Relaxed structures: Pm-3m AuZn(100) on R-3 In6WO12(12-3-1)

8 cells of AuZn(100) on 1 of In6WO12(12-3-1), with [001] along [1-10-1]; the film is strained by +1.4% and −0.8% in the plane and −0.3% along its normal. The learned potential PET-MAD placed the film on the substrate, for up to three pairs of terminations. DFT then relaxed up to 6 Å on each side of the interface, with the rest of the substrate held and the rest of the film rigid, and the same atoms of each slab alone.

The interface (32 Au, 42 In, 84 O, 7 W and 32 Zn atoms), relaxed in r2SCAN+rVV10:
197
Lattice="6.2417 0 0 -2.9482 12.711 0 0 0 46.08" pbc="T T F"
O -0.431 6.376 6.618
O 5.172 1.593 7.541
O 1.932 10.654 7.704
O 2.104 3.28 7.802
O 1.593 7.755 7.918
O -0.891 8.849 7.93
W -0.068 7.033 8.155
In 3.256 9.074 8.279
In 2.853 12.508 8.387
In 0.138 3.16 8.482
In 2.863 5.114 8.593
In 0.065 10.639 8.601
In 3.344 1.875 8.71
O 0.657 5.328 8.839
O 4.224 6.687 8.784
O -1.967 11.101 8.974
O 4.473 3.673 9.154
O 0.896 12.63 9.338
O 0.83 1.267 9.467
O 0.077 7.435 10.344
O 3.109 8.874 10.337
O 2.822 5.248 10.691
O 0.093 10.404 10.713
O 2.838 2.135 10.88
O 0.363 3.426 11.009
In 4.123 7.124 11.051
In -1.958 10.511 11.239
In 4.28 3.759 11.257
W 1 1.67 11.379
In 0.913 5.644 11.396
In 0.893 12.363 11.462
In 1.245 8.908 11.558
O -1.31 12.569 11.68
O 5.471 1.137 11.768
O 2.408 10.864 12.038
O -1.094 5.585 12.051
O 2.165 7.231 12.357
O -1.398 8.668 12.453
O 1.348 2.013 13.209
O 4.108 3.405 13.268
O 1.089 5.033 13.619
O 0.849 12.514 13.575
O 0.811 9.428 13.76
O -1.622 10.76 13.996
In 4.968 1.659 14.078
In -0.943 5.086 14.176
In 2.341 10.97 14.161
W -0.983 8.967 14.286
In 1.925 0.137 14.396
In 1.935 6.965 14.41
In 2.257 3.564 14.494
O -0.344 7.174 14.576
O 3.465 8.506 14.812
O 6.135 0.19 14.953
O 3.428 5.421 14.996
O 3.117 1.819 15.304
O -0.365 3.21 15.362
O -0.617 9.305 16.146
O 2.143 10.696 16.204
O 1.831 7.094 16.512
O -0.876 12.325 16.555
O 1.794 4.008 16.696
O -0.639 5.34 16.932
In 3.002 8.95 17.015
In 3.324 5.55 17.098
In 3.334 12.378 17.112
W 0 3.548 17.222
In 2.918 1.545 17.347
In -0.04 7.429 17.332
In 0.291 10.856 17.43
O 0.639 1.755 17.512
O 4.448 3.087 17.748
O 4.41 0.001 17.933
O 4.17 7.481 17.89
O 1.151 9.11 18.24
O -2.331 10.501 18.299
O 0.365 3.885 19.082
O 3.125 5.277 19.14
O 2.814 1.674 19.448
O 0.107 6.905 19.491
O -0.172 11.3 19.633
O -2.605 12.632 19.868
In 4.307 0.131 20.034
In 3.985 3.531 19.951
In 4.316 6.958 20.048
W -1.965 10.839 20.159
In 0.943 2.009 20.269
In 0.952 8.836 20.283
In 1.274 5.436 20.366
O -1.326 9.046 20.449
O 2.482 10.378 20.685
O 5.152 2.062 20.826
O 2.445 7.293 20.869
O 2.134 3.691 21.177
O 4.894 5.082 21.235
O -1.606 11.172 22.035
O 1.186 12.577 22.071
O 1.085 1.472 22.423
O 0.841 8.959 22.375
O 0.793 5.919 22.543
O -1.667 7.23 22.765
In 2.028 10.815 22.885
In 5.29 1.578 22.991
In 2.322 7.468 22.995
W -0.995 5.488 23.052
In 1.989 3.322 23.226
In -1.034 9.334 23.206
In 2.312 0.009 23.28
O -0.302 3.653 23.501
O 3.478 4.914 23.615
O 3.166 9.368 23.842
O 3.458 1.851 23.903
O 0.229 10.967 24.11
O 2.87 12.383 24.193
O -0.609 5.867 24.874
O 2.228 7.128 25.073
O 1.801 0.344 25.349
O 1.829 3.458 25.348
O -0.833 8.75 25.258
In 2.896 5.276 25.739
O 5.6 1.812 25.772
In -0.149 3.929 25.875
W -0.01 0.06 25.994
In 3.382 8.863 26.059
In 3.165 1.824 26.151
In 0.318 7.291 26.194
In -0.006 10.638 26.154
O -2.139 10.955 26.507
O 1.654 12.057 26.735
O 4.359 4.492 26.924
O 1.335 9.095 26.859
O 1.074 5.455 26.985
O 0.687 0.602 27.671
Zn 4.203 8.13 28.528
Zn -1.844 11.56 28.578
Zn 3.965 1.947 28.705
Zn 1.29 11.699 28.728
Zn 4.39 5.179 28.765
Zn 1.509 8.573 28.767
Zn 1.247 1.998 28.897
Zn 1.087 5.056 28.873
Au -0.381 9.949 29.893
Au -0.283 6.969 29.991
Au -0.535 3.361 30.102
Au 2.722 6.695 30.182
Au 2.914 10.162 30.195
Au 2.736 3.677 30.305
Au 2.662 0.32 30.383
Au 5.672 0.421 30.418
Zn -1.907 8.366 31.65
Zn 1.022 5.216 31.719
Zn 4.42 5.258 31.722
Zn 1.227 8.455 31.673
Zn 1.14 2.005 31.83
Zn 4.179 2.041 31.894
Zn 1.211 11.405 31.861
Zn -1.844 11.522 31.887
Au 2.739 6.763 33.234
Au -0.41 3.611 33.295
Au 2.678 3.695 33.29
Au -0.36 6.844 33.282
Au -0.353 9.879 33.314
Au 2.815 9.893 33.303
Au 2.675 0.4 33.366
Au 5.767 0.418 33.358
Zn 1.122 2.007 34.855
Zn 4.243 2.007 34.855
Zn 1.165 5.184 34.855
Zn 4.286 5.184 34.855
Zn -1.912 8.362 34.855
Zn 1.208 8.362 34.855
Zn -1.869 11.54 34.855
Zn 1.252 11.54 34.855
Au 2.661 0.417 36.387
Au 5.782 0.417 36.387
Au -0.417 3.595 36.387
Au 2.704 3.595 36.387
Au -0.374 6.773 36.387
Au 2.747 6.773 36.387
Au -0.331 9.951 36.387
Au 2.79 9.951 36.387
Zn 1.119 2.005 38.045
Zn 4.239 2.005 38.045
Zn 1.162 5.182 38.045
Zn 4.283 5.182 38.045
Zn -1.916 8.36 38.045
Zn 1.205 8.36 38.045
Zn -1.873 11.538 38.045
Zn 1.248 11.538 38.045
Au 2.656 0.414 39.447
Au 5.777 0.414 39.447
Au -0.421 3.591 39.447
Au 2.699 3.591 39.447
Au -0.378 6.769 39.447
Au 2.743 6.769 39.447
Au -0.335 9.947 39.447
Au 2.786 9.947 39.447

The slab of R-3 In6WO12(12-3-1) alone (42 In, 84 O and 7 W atoms), relaxed in r2SCAN+rVV10:
133
Lattice="6.2417 0 0 -2.9482 12.711 0 0 0 34.56" pbc="T T F"
O -0.431 6.376 6.683
O 5.172 1.593 7.606
O 1.932 10.654 7.769
O 2.104 3.28 7.867
O 1.593 7.755 7.983
O -0.891 8.849 7.995
W -0.068 7.033 8.22
In 3.256 9.074 8.344
In 0.138 3.16 8.547
In 2.853 12.508 8.452
In 2.863 5.114 8.658
In 0.065 10.639 8.666
In 3.344 1.875 8.775
O 4.224 6.687 8.85
O 0.657 5.328 8.904
O -1.967 11.101 9.039
O 4.473 3.673 9.219
O 0.896 12.63 9.403
O 0.83 1.267 9.532
O 0.077 7.435 10.409
O 3.109 8.874 10.402
O 2.822 5.248 10.756
O 0.093 10.404 10.779
O 2.838 2.135 10.945
O 0.363 3.426 11.074
In 4.123 7.124 11.116
In 4.28 3.759 11.322
In -1.958 10.511 11.304
W 1 1.67 11.444
In 0.913 5.644 11.461
In 0.893 12.363 11.527
In 1.245 8.908 11.623
O -1.31 12.569 11.745
O 5.471 1.137 11.832
O -1.094 5.585 12.116
O 2.408 10.864 12.103
O 2.165 7.231 12.422
O -1.398 8.668 12.518
O 1.348 2.013 13.274
O 4.108 3.405 13.333
O 0.849 12.514 13.64
O 1.089 5.033 13.684
O 0.811 9.428 13.825
In 4.968 1.659 14.143
O -1.622 10.76 14.061
In -0.943 5.086 14.241
In 2.341 10.97 14.226
W -0.983 8.967 14.351
In 1.925 0.137 14.461
In 1.935 6.965 14.476
In 2.257 3.564 14.559
O -0.344 7.174 14.641
O 3.465 8.506 14.877
O 6.135 0.19 15.018
O 3.428 5.421 15.062
O 3.117 1.819 15.369
O -0.365 3.21 15.427
O -0.617 9.305 16.211
O 2.143 10.696 16.269
O 1.831 7.094 16.577
O -0.876 12.325 16.62
O 1.794 4.008 16.761
O -0.639 5.34 16.997
In 3.002 8.95 17.08
In 3.324 5.55 17.163
In 3.334 12.378 17.177
W 0 3.548 17.287
In 2.918 1.545 17.412
In -0.04 7.429 17.398
In 0.291 10.856 17.495
O 0.639 1.755 17.578
O 4.448 3.087 17.813
O 4.41 0.001 17.998
O 4.17 7.481 17.955
O 1.151 9.11 18.306
O -2.331 10.501 18.364
O 0.365 3.885 19.147
O 3.125 5.277 19.205
O 2.814 1.674 19.513
O 0.107 6.905 19.556
O -0.172 11.3 19.698
O -2.605 12.632 19.933
In 3.985 3.531 20.016
In 4.307 0.131 20.099
In 4.316 6.958 20.113
W -1.965 10.839 20.224
In 0.943 2.009 20.334
In 0.952 8.836 20.348
In 1.274 5.436 20.431
O -1.326 9.046 20.514
O 2.482 10.378 20.75
O 5.152 2.062 20.891
O 2.445 7.293 20.934
O 2.134 3.691 21.242
O 4.894 5.082 21.3
O -1.547 11.14 22.058
O 1.132 12.572 22.153
O 1.093 1.506 22.454
O 0.886 8.936 22.467
O 0.776 5.952 22.727
O -1.641 7.237 22.827
In 2.397 7.434 23.047
In 2.051 10.891 22.95
In 5.329 1.457 23.115
W -1.002 5.43 23.132
In 1.955 3.338 23.25
In -0.99 9.29 23.266
In -0.816 12.682 23.447
O -0.362 3.671 23.497
O 3.402 4.96 23.634
O 3.417 1.852 23.812
O 3.204 9.396 23.794
O 0.191 10.924 24.168
O 3.221 12.364 24.165
O -0.816 5.83 25.035
O 2.396 7.173 25.17
O 1.767 3.415 25.352
O -0.983 8.697 25.534
O 5.583 1.762 25.627
O 2.029 0.394 25.708
In 2.891 5.215 25.801
In 3.38 1.977 25.905
In 3.229 9.165 25.902
In -0.139 3.931 26.022
In 0.444 7.301 26.131
In 0.036 10.734 26.224
W 0.067 0.06 26.325
O -2.059 10.957 26.57
O 1.702 12.047 26.587
O 4.137 3.811 26.696
O 1.365 9.158 26.796
O 1.068 5.5 26.963
O 0.437 0.765 27.843

The strained slab of Pm-3m AuZn(100) alone (32 Au and 32 Zn atoms), relaxed in r2SCAN+rVV10:
64
Lattice="6.2417 0 0 -2.9482 12.711 0 0 0 25.6" pbc="T T F"
Zn 3.634 1.201 7.295
Zn -1.264 12.335 7.272
Zn 1.319 2.175 7.646
Zn 1.051 11.362 7.664
Au 5.224 3.042 7.894
Zn 4.417 5.405 7.903
Zn 4.19 8.128 7.901
Au 3.393 10.494 7.876
Zn 0.78 4.834 8.109
Zn 1.59 8.706 8.112
Au 5.78 0.411 8.756
Au 2.794 3.64 9.2
Au -0.426 9.89 9.204
Au 2.59 6.603 9.254
Au -0.231 6.93 9.26
Au 2.628 0.408 9.685
Zn 4.498 2.085 10.514
Zn -2.171 11.413 10.493
Zn 0.954 2.152 10.583
Zn 1.376 11.41 10.614
Zn 4.413 5.161 10.735
Zn 4.186 8.37 10.734
Zn 1.065 5.052 10.816
Zn 1.298 8.479 10.816
Au 5.789 0.41 12.197
Au 2.741 3.509 12.227
Au -0.386 10.015 12.23
Au -0.447 3.545 12.314
Au 2.738 6.686 12.268
Au -0.377 6.843 12.268
Au 2.803 9.985 12.316
Au 2.66 0.409 12.403
Zn 1.117 1.998 13.807
Zn 4.237 1.998 13.807
Zn 1.16 5.176 13.807
Zn 4.281 5.176 13.807
Zn -1.918 8.354 13.807
Zn 1.203 8.354 13.807
Zn -1.875 11.531 13.807
Zn 1.246 11.531 13.807
Au 2.655 0.409 15.339
Au 5.776 0.409 15.339
Au -0.422 3.587 15.339
Au 2.698 3.587 15.339
Au -0.379 6.764 15.339
Au 2.742 6.764 15.339
Au -0.336 9.942 15.339
Au 2.785 9.942 15.339
Zn 1.113 1.996 16.997
Zn 4.234 1.996 16.997
Zn 1.156 5.173 16.997
Zn 4.277 5.173 16.997
Zn -1.921 8.351 16.997
Zn 1.2 8.351 16.997
Zn -1.878 11.529 16.997
Zn 1.243 11.529 16.997
Au 2.651 0.405 18.4
Au 5.772 0.405 18.4
Au -0.427 3.583 18.4
Au 2.694 3.583 18.4
Au -0.384 6.76 18.4
Au 2.737 6.76 18.4
Au -0.341 9.938 18.4
Au 2.78 9.938 18.4

The interface (32 Au, 42 In, 84 O, 7 W and 32 Zn atoms), relaxed in r2SCAN+rVV10:
197
Lattice="6.2417 0 0 -2.9482 12.711 0 0 0 46.08" pbc="T T F"
O 5.313 1.562 6.959
O 2.063 0.009 7.144
O 1.967 10.761 7.264
O 2.06 3.166 7.425
O 1.518 7.825 7.607
O -0.971 8.736 7.552
In 3.368 1.566 7.808
In 3.235 12.528 7.771
In 3.173 9.209 7.944
O 0.679 5.397 7.992
O 4.441 6.34 7.986
In 0.099 3.088 8.09
W -0.092 7.149 8.142
In 0.049 11.086 8.122
In 2.897 4.907 8.195
O 4.413 3.461 8.763
O -2.019 10.922 8.809
O 4.152 0.011 9.079
O 0.568 1.261 9.295
O 0.017 7.38 9.938
O 3.108 8.692 9.986
O 2.845 5.299 10.257
O 0.187 10.427 10.316
O 2.759 2.209 10.614
O 0.373 3.503 10.556
In 4.437 3.539 10.896
In 3.959 7.041 10.936
In -1.866 10.454 10.874
W 1.108 1.594 11.036
In 1.084 12.427 11.117
In 0.981 5.431 11.2
In 1.324 9.022 11.265
O -1.287 12.551 11.342
O 5.418 1.33 11.612
O -1.075 5.567 11.711
O 2.508 10.824 11.742
O 2.037 7.22 12.035
O -1.365 8.629 12.117
O 1.348 2.013 12.903
O 4.108 3.405 12.961
O 1.089 5.033 13.312
O 0.849 12.514 13.269
O 0.811 9.428 13.453
O -1.622 10.76 13.689
In 4.968 1.659 13.771
In -0.943 5.086 13.869
In 2.341 10.97 13.855
W -0.983 8.967 13.979
In 1.925 0.137 14.089
In 1.935 6.965 14.104
In 2.257 3.564 14.187
O -0.344 7.174 14.27
O 3.465 8.506 14.505
O 6.135 0.19 14.647
O 3.428 5.421 14.69
O 3.117 1.819 14.997
O -0.365 3.21 15.056
O -0.617 9.305 15.839
O 2.143 10.696 15.897
O 1.831 7.094 16.205
O -0.876 12.325 16.248
O 1.794 4.008 16.39
O -0.639 5.34 16.625
In 3.002 8.95 16.708
In 3.324 5.55 16.791
In 3.334 12.378 16.805
W 0 3.548 16.916
In 2.918 1.545 17.04
In -0.04 7.429 17.026
In 0.291 10.856 17.123
O 0.639 1.755 17.206
O 4.448 3.087 17.442
O 4.41 0.001 17.626
O 4.17 7.481 17.583
O 1.151 9.11 17.934
O -2.331 10.501 17.992
O 0.365 3.885 18.776
O 3.125 5.277 18.834
O 2.814 1.674 19.142
O 0.107 6.905 19.185
O -0.172 11.3 19.326
In 3.985 3.531 19.644
O -2.605 12.632 19.562
In 4.307 0.131 19.727
In 4.316 6.958 19.742
W -1.965 10.839 19.852
In 0.943 2.009 19.962
In 0.952 8.836 19.977
In 1.274 5.436 20.06
O -1.326 9.046 20.142
O 2.482 10.378 20.378
O 5.152 2.062 20.519
O 2.445 7.293 20.563
O 2.134 3.691 20.87
O 4.894 5.082 20.928
O -1.587 11.195 21.723
O 1.149 12.604 21.765
O 0.784 8.97 22.062
O 1.078 1.484 22.154
O 0.793 5.868 22.211
O -1.649 7.243 22.494
In 1.927 10.798 22.53
In 5.241 1.664 22.651
In 2.26 7.432 22.663
W -1.037 5.506 22.758
In 1.959 3.384 22.949
In -1.067 9.386 22.917
In 2.304 0.049 23.031
O -0.293 3.629 23.234
O 3.497 4.916 23.286
O 3.112 9.36 23.43
O 3.425 1.826 23.679
O 2.831 12.433 23.771
O 0.201 11.041 23.887
O -0.592 5.812 24.568
O 2.132 7.111 24.7
O -0.876 8.845 24.953
O 1.928 3.578 25.066
O 1.691 0.39 25.356
W 3.177 12.643 25.524
O 5.589 1.784 25.621
In -0.062 3.893 25.598
In 3 5.453 25.619
In 3.251 8.785 25.59
In 3.227 1.973 25.918
In 0.113 7.261 25.942
O 3.693 10.886 25.917
In -0.089 10.633 25.981
O 1.595 12.278 26.468
O 4.374 4.263 26.608
O 1.092 5.501 26.733
O 1.381 8.845 26.691
O 4.246 7.234 26.751
Zn 1.736 1.921 28.301
Zn -1.301 11.229 28.264
Zn 1.374 11.525 28.364
Zn 4.256 1.731 28.493
Zn 4.533 4.902 28.495
Zn 1.283 4.97 28.573
Zn 4.342 8.019 28.55
Zn 1.538 8.326 28.593
Au 0.036 0.265 29.299
Au -0.163 3.138 29.664
Au 3.098 10.044 29.69
Au -0.153 6.692 29.918
Au 2.893 6.425 30.004
Au 2.87 0.152 30.083
Au 2.926 3.478 30.097
Au -0.157 9.679 30.065
Zn 4.535 1.755 31.422
Zn 1.288 1.78 31.5
Zn 1.202 4.913 31.515
Zn 4.652 4.967 31.473
Zn -1.849 8.166 31.477
Zn 1.545 8.223 31.484
Zn 1.53 11.318 31.47
Zn -1.725 11.372 31.52
Au 2.886 0.211 33.017
Au 5.974 0.22 33.017
Au -0.236 3.337 33.04
Au 2.924 3.404 33.011
Au 2.934 6.482 32.999
Au -0.166 6.655 32.99
Au -0.137 9.72 33.028
Au 3.006 9.772 33.033
Zn 1.326 1.798 34.557
Zn 4.447 1.798 34.557
Zn 1.369 4.975 34.557
Zn 4.49 4.975 34.557
Zn -1.708 8.153 34.557
Zn 1.413 8.153 34.557
Zn -1.665 11.331 34.557
Zn 1.456 11.331 34.557
Au 2.865 0.208 36.089
Au 5.986 0.208 36.089
Au -0.213 3.386 36.089
Au 2.908 3.386 36.089
Au -0.17 6.564 36.089
Au 2.951 6.564 36.089
Au -0.126 9.742 36.089
Au 2.994 9.742 36.089
Zn 1.323 1.795 37.746
Zn 4.444 1.795 37.746
Zn 1.366 4.973 37.746
Zn 4.487 4.973 37.746
Zn -1.712 8.151 37.746
Zn 1.409 8.151 37.746
Zn -1.669 11.329 37.746
Zn 1.452 11.329 37.746
Au 2.86 0.205 39.149
Au 5.981 0.205 39.149
Au -0.217 3.382 39.149
Au 2.904 3.382 39.149
Au -0.174 6.56 39.149
Au 2.947 6.56 39.149
Au -0.131 9.738 39.149
Au 2.99 9.738 39.149

The slab of R-3 In6WO12(12-3-1) alone (42 In, 84 O and 7 W atoms), relaxed in r2SCAN+rVV10:
133
Lattice="6.2417 0 0 -2.9482 12.711 0 0 0 33.6" pbc="T T F"
O 5.313 1.562 6.843
O 2.063 0.009 7.028
O 1.967 10.761 7.147
O 2.06 3.166 7.309
O -0.971 8.736 7.436
O 1.518 7.825 7.491
In 3.368 1.566 7.691
In 3.235 12.528 7.655
In 3.173 9.209 7.828
O 0.679 5.397 7.875
O 4.441 6.34 7.87
In 0.099 3.088 7.974
W -0.092 7.149 8.026
In 0.049 11.086 8.006
In 2.897 4.907 8.079
O 4.413 3.461 8.647
O -2.019 10.922 8.693
O 4.152 0.011 8.963
O 0.568 1.261 9.179
O 0.017 7.38 9.822
O 3.108 8.692 9.869
O 2.845 5.299 10.141
O 0.187 10.427 10.2
O 0.373 3.503 10.44
O 2.759 2.209 10.497
In 4.437 3.539 10.78
In 3.959 7.041 10.82
In -1.866 10.454 10.758
W 1.108 1.594 10.92
In 1.084 12.427 11.001
In 0.981 5.431 11.084
In 1.324 9.022 11.149
O -1.287 12.551 11.226
O 5.418 1.33 11.496
O -1.075 5.567 11.595
O 2.508 10.824 11.626
O 2.037 7.22 11.919
O -1.365 8.629 12.001
O 1.348 2.013 12.787
O 4.108 3.405 12.845
O 1.089 5.033 13.196
O 0.849 12.514 13.153
O 0.811 9.428 13.337
O -1.622 10.76 13.573
In 4.968 1.659 13.655
In 2.341 10.97 13.739
In -0.943 5.086 13.753
W -0.983 8.967 13.863
In 1.925 0.137 13.973
In 1.935 6.965 13.988
In 2.257 3.564 14.071
O -0.344 7.174 14.153
O 3.465 8.506 14.389
O 6.135 0.19 14.53
O 3.428 5.421 14.574
O 3.117 1.819 14.881
O -0.365 3.21 14.94
O -0.617 9.305 15.723
O 2.143 10.696 15.781
O 1.831 7.094 16.089
O -0.876 12.325 16.132
O 1.794 4.008 16.273
O -0.639 5.34 16.509
In 3.002 8.95 16.592
In 3.324 5.55 16.675
In 3.334 12.378 16.689
W 0 3.548 16.799
In 2.918 1.545 16.924
In -0.04 7.429 16.91
In 0.291 10.856 17.007
O 0.639 1.755 17.09
O 4.448 3.087 17.326
O 4.41 0.001 17.51
O 4.17 7.481 17.467
O 1.151 9.11 17.818
O -2.331 10.501 17.876
O 0.365 3.885 18.659
O 3.125 5.277 18.718
O 2.814 1.674 19.025
O 0.107 6.905 19.069
O -0.172 11.3 19.21
O -2.605 12.632 19.446
In 3.985 3.531 19.528
In 4.307 0.131 19.611
In 4.316 6.958 19.626
W -1.965 10.839 19.736
In 0.943 2.009 19.846
In 1.274 5.436 19.944
In 0.952 8.836 19.86
O -1.326 9.046 20.026
O 2.482 10.378 20.262
O 5.152 2.062 20.403
O 2.445 7.293 20.446
O 2.134 3.691 20.754
O 4.894 5.082 20.812
O -1.575 11.175 21.596
O 1.254 12.585 21.677
O 1.076 1.526 22
O 0.786 8.979 21.968
O 0.82 5.775 22.106
O -1.666 7.249 22.373
In 5.263 1.656 22.518
In 1.97 10.784 22.45
In 2.22 7.381 22.602
W -1.1 5.491 22.686
In 2.285 0.055 22.78
In 1.815 3.545 22.821
In -1.081 9.344 22.835
O -0.372 3.597 23.131
O 3.481 4.885 23.105
O 3.109 9.381 23.395
O 3.398 1.805 23.452
O 0.193 11.118 23.725
O 3.262 12.428 23.761
O -0.579 5.83 24.429
O 2.087 7.089 24.637
O 1.822 3.627 24.944
O -0.92 8.881 24.891
In 3.338 2.178 25.52
In -0.097 4.005 25.639
In 3.245 8.732 25.596
W -2.868 12.654 25.556
O 1.812 0.729 25.724
O 5.577 1.704 25.697
In 0.106 10.606 25.768
In 2.886 5.535 25.901
In 0.061 7.286 25.942
O -1.994 11.054 26.136
O 1.768 11.996 26.103
O 4.18 3.923 26.281
O 1.326 9.061 26.446
O 4.179 7.095 26.572
O 0.936 5.538 26.749

The interface (32 Au, 42 In, 84 O, 7 W and 32 Zn atoms), relaxed in r2SCAN+rVV10:
197
Lattice="6.2417 0 0 -2.9482 12.711 0 0 0 46.08" pbc="T T F"
O 5.313 1.562 6.861
O 2.063 0.009 7.046
O 1.967 10.761 7.165
O 2.06 3.166 7.327
O 1.518 7.825 7.508
O -0.971 8.736 7.454
In 3.368 1.566 7.709
In 3.235 12.528 7.673
In 3.173 9.209 7.846
O 0.679 5.397 7.893
O 4.441 6.34 7.888
In 0.099 3.088 7.991
W -0.092 7.149 8.044
In 0.049 11.086 8.023
In 2.897 4.907 8.097
O 4.413 3.461 8.664
O -2.019 10.922 8.711
O 4.152 0.011 8.981
O 0.568 1.261 9.197
O 0.017 7.38 9.84
O 3.108 8.692 9.887
O 2.845 5.299 10.158
O 0.187 10.427 10.218
O 2.759 2.209 10.515
O 0.373 3.503 10.458
In 4.437 3.539 10.797
In 3.959 7.041 10.837
In -1.866 10.454 10.775
W 1.108 1.594 10.938
In 1.084 12.427 11.019
In 0.981 5.431 11.102
In 1.324 9.022 11.167
O -1.287 12.551 11.243
O 5.418 1.33 11.514
O -1.075 5.567 11.613
O 2.508 10.824 11.643
O 2.037 7.22 11.936
O -1.365 8.629 12.019
O 1.348 2.013 12.804
O 4.108 3.405 12.862
O 1.089 5.033 13.213
O 0.849 12.514 13.17
O 0.811 9.428 13.355
O -1.622 10.76 13.591
In 4.968 1.659 13.673
In -0.943 5.086 13.771
In 2.341 10.97 13.756
W -0.983 8.967 13.881
In 1.925 0.137 13.991
In 1.935 6.965 14.005
In 2.257 3.564 14.089
O -0.344 7.174 14.171
O 3.465 8.506 14.407
O 6.135 0.19 14.548
O 3.428 5.421 14.591
O 3.117 1.819 14.899
O -0.365 3.21 14.957
O -0.617 9.305 15.741
O 2.143 10.696 15.799
O 1.831 7.094 16.107
O -0.876 12.325 16.15
O 1.794 4.008 16.291
O -0.639 5.34 16.527
In 3.002 8.95 16.609
In 3.324 5.55 16.693
In 3.334 12.378 16.707
W 0 3.548 16.817
In 2.918 1.545 16.942
In -0.04 7.429 16.927
In 0.291 10.856 17.025
O 0.639 1.755 17.107
O 4.448 3.087 17.343
O 4.41 0.001 17.528
O 4.17 7.481 17.484
O 1.151 9.11 17.835
O -2.331 10.501 17.894
O 0.365 3.885 18.677
O 3.125 5.277 18.735
O 2.814 1.674 19.043
O 0.107 6.905 19.086
O -0.172 11.3 19.227
In 3.985 3.531 19.546
O -2.605 12.632 19.463
In 4.307 0.131 19.629
In 4.316 6.958 19.643
W -1.965 10.839 19.754
In 0.943 2.009 19.864
In 0.952 8.836 19.878
In 1.274 5.436 19.961
O -1.326 9.046 20.044
O 2.482 10.378 20.28
O 5.152 2.062 20.421
O 2.445 7.293 20.464
O 2.134 3.691 20.772
O 4.894 5.082 20.83
O -1.573 11.187 21.599
O 1.193 12.591 21.687
O 1.108 1.491 22.04
O 0.804 8.96 21.968
O 0.805 5.874 22.123
O -1.65 7.2 22.436
In 1.947 10.782 22.444
In 5.269 1.608 22.525
In 2.313 7.409 22.569
W -0.998 5.408 22.703
In 1.919 3.433 22.849
In -1.077 9.317 22.782
In 2.291 0.041 22.911
O -0.335 3.598 22.925
O 3.472 4.925 23.236
O 3.129 9.381 23.365
O 3.449 1.834 23.533
O 0.169 11.019 23.715
O 3.078 12.401 23.678
O -0.514 5.67 24.495
O 2.097 7.147 24.602
O -0.934 8.839 24.87
O 1.793 3.558 24.972
O 1.845 0.426 25.329
In 2.99 5.443 25.494
W 3.261 12.618 25.474
O 5.674 1.67 25.639
In 3.261 8.788 25.564
In 3.261 2.033 25.667
In 0.144 7.294 25.746
In -0.052 10.651 25.783
In 0.011 3.912 25.985
O -2.207 10.914 26.005
O 1.617 12.02 25.979
O 4.202 3.901 26.205
O 1.32 9.065 26.39
O 4.189 6.992 26.508
O 1.113 5.671 26.707
Au 3.704 0.042 28.372
Au 3.65 2.863 28.412
Au 0.676 0.049 28.519
Au 0.707 9.851 28.536
Au 0.751 3.091 28.613
Au 3.969 6.637 28.672
Au -2.227 9.662 28.699
Au 0.829 6.265 28.813
Zn -0.985 4.611 29.813
Zn 2.529 4.692 29.949
Zn 5.34 1.547 29.951
Zn 2.267 8.147 29.971
Zn 2.371 11.259 29.973
Zn 2.308 1.503 30.124
Zn -0.578 8.086 30.072
Zn -0.66 11.275 30.122
Au 3.945 6.46 31.49
Au 0.685 0.026 31.643
Au 3.918 3.148 31.646
Au 0.761 3.235 31.596
Au 0.815 6.247 31.579
Au 3.911 0.056 31.718
Au 0.896 9.633 31.698
Au 3.978 9.569 31.691
Zn -0.813 4.821 33.142
Zn 2.398 4.813 33.142
Zn -0.698 7.936 33.128
Zn 2.374 7.92 33.138
Zn 2.28 1.631 33.188
Zn 5.467 1.649 33.221
Zn -0.691 11.176 33.197
Zn 2.454 11.155 33.235
Au 0.725 0.036 34.724
Au 3.846 0.036 34.724
Au 0.768 3.214 34.724
Au 3.889 3.214 34.724
Au 0.811 6.391 34.724
Au 3.932 6.391 34.724
Au 0.854 9.569 34.724
Au 3.975 9.569 34.724
Zn 2.308 1.627 36.248
Zn 5.429 1.627 36.248
Zn -0.77 4.805 36.248
Zn 2.351 4.805 36.248
Zn -0.727 7.983 36.248
Zn 2.394 7.983 36.248
Zn -0.684 11.161 36.248
Zn 2.437 11.161 36.248
Au 0.724 0.037 37.859
Au 3.845 0.037 37.859
Au 0.767 3.214 37.859
Au 3.888 3.214 37.859
Au 0.81 6.392 37.859
Au 3.931 6.392 37.859
Au 0.854 9.57 37.859
Au 3.974 9.57 37.859
Zn 2.305 1.627 39.218
Zn 5.426 1.627 39.218
Zn -0.772 4.804 39.218
Zn 2.348 4.804 39.218
Zn -0.729 7.982 39.218
Zn 2.392 7.982 39.218
Zn -0.686 11.16 39.218
Zn 2.435 11.16 39.218
